Relaxed surfaces of Ba2PdO3 (Immm)

Miller indices refer to the conventional cell with roughly a = 3.8 Å, b = 4.1 Å, c = 13.3 Å. A slab's termination, or an adsorbate's site, needn't be the most stable one. Unless it was free, the lattice is the bulk crystal's, which may come from another functional.

A (001) slab (4 Ba, 6 O and 2 Pd atoms), relaxed in r2SCAN+rVV10:
12
Lattice="3.8234 0 0 0 4.0892 0 0 0 26.5416" pbc="T T F"
O 0 0 7.926
Ba 1.912 2.045 7.997
O 0 2.045 9.871
Pd 0 0 9.964
Ba 1.912 2.045 11.877
O 0 0 12.032
O 1.912 2.045 14.509
Ba 0 0 14.664
Pd 1.912 2.045 16.577
O 1.912 0 16.67
Ba 0 0 18.545
O 1.912 2.045 18.616

A (001) slab (6 Ba, 9 O and 3 Pd atoms), relaxed in r2SCAN+rVV10 with the first 6 atoms held:
18
Lattice="3.8234 0 0 0 4.0892 0 0 0 33.1751" pbc="T T F"
O 1.912 2.045 14.534
Ba 0 0 14.656
O 1.912 0 16.588
Pd 1.912 2.045 16.588
Ba 0 0 18.519
O 1.912 2.045 18.642
O 0 0 7.922
Ba 1.912 2.045 7.999
O 0 2.045 9.882
Pd 0 0 9.96
Ba 1.912 2.045 11.884
O 0 0 12.024
O 0 0 21.151
Ba 1.912 2.045 21.291
Pd 0 0 23.215
O 0 2.045 23.293
Ba 1.912 2.045 25.176
O 0 0 25.253
